Relaxed structures: Fm-3m KCl(110) on P-62m NaO(10-10)

1 cell of KCl(110) on 1 of NaO(10-10), with [1-10] along [0001]; the film is strained by −0.3% and −2.2% in the plane and +0.6% along its normal. The learned potential PET-MAD placed the film on the substrate, for up to three pairs of terminations. DFT then relaxed up to 6 Å on each side of the interface, with the rest of the substrate held and the rest of the film rigid, and the same atoms of each slab alone.

The interface (9 Cl, 9 K, 24 Na and 24 O atoms), relaxed in r2SCAN+rVV10:
66
Lattice="4.4 0 0 0 6.1055 0 0 0 53.76" pbc="T T F"
Na 2.2 4.462 7.137
O 0.749 6.067 7.337
Na 4.399 2.004 7.382
O 3.641 6.073 7.352
O 1.435 3.062 8.905
O 2.958 3.068 8.9
Na 2.196 0.82 8.984
Na 4.399 4.878 9.066
Na 4.399 2.133 10.569
O 0.767 0.012 10.785
O 3.633 0.009 10.789
Na 2.2 4.172 10.929
Na 2.2 1.117 12.351
O 0.772 3.053 12.523
O 3.628 3.053 12.523
Na 0 5.189 12.699
O 1.438 0 14.286
O 2.962 0 14.286
Na 0 1.832 14.286
Na 2.2 3.872 14.286
Na 0 5.189 15.872
O 0.772 3.053 16.048
O 3.628 3.053 16.048
Na 2.2 1.117 16.22
Na 2.2 4.17 17.639
O 0.772 0 17.811
O 3.628 0 17.811
Na 0 2.137 17.986
Na 2.2 0.819 19.573
O 1.438 3.053 19.573
O 2.962 3.053 19.573
Na 0 4.885 19.573
Na 0 2.137 21.16
O 0.772 0 21.336
O 3.628 0 21.336
Na 2.2 4.17 21.508
Na 2.198 1.124 22.939
O 0.767 3.061 23.093
O 3.631 3.061 23.093
Na 0 5.194 23.287
Na 4.399 1.825 24.837
O 1.441 0.014 24.921
O 2.955 0.015 24.919
Na 2.198 3.867 24.897
Na 4.397 5.12 26.402
O 0.759 3.032 26.578
O 3.638 3.032 26.577
Na 2.199 1.279 26.825
Cl 4.383 0.195 28.816
K 4.399 3.221 29.004
K 2.188 0.143 31.085
Cl 2.196 3.195 31.199
Cl 4.391 0.145 33.33
K 4.394 3.197 33.368
K 2.192 0.146 35.563
Cl 2.192 3.199 35.563
Cl 4.392 0.146 37.783
K 4.392 3.199 37.783
K 2.192 0.146 40.003
Cl 2.192 3.199 40.003
Cl 4.392 0.146 42.223
K 4.392 3.199 42.223
K 2.197 0.149 44.472
Cl 2.19 3.203 44.465
Cl 0.001 0.145 46.623
K 4.388 3.198 46.569

The strained slab of Fm-3m KCl(110) alone (9 Cl and 9 K atoms), relaxed in r2SCAN+rVV10:
18
Lattice="4.4 0 0 0 6.1055 0 0 0 30.72" pbc="T T F"
Cl 4.392 0.151 6.524
K 4.397 3.205 6.583
K 2.189 0.151 8.671
Cl 2.195 3.206 8.701
Cl 4.391 0.151 10.923
K 4.396 3.203 10.939
K 2.192 0.151 13.136
Cl 2.192 3.204 13.136
Cl 4.392 0.151 15.356
K 4.392 3.204 15.356
K 2.192 0.151 17.576
Cl 2.192 3.204 17.576
Cl 4.392 0.151 19.797
K 4.392 3.204 19.797
K 2.197 0.153 22.046
Cl 2.19 3.208 22.038
K 4.388 3.202 24.142
Cl 0 0.15 24.196
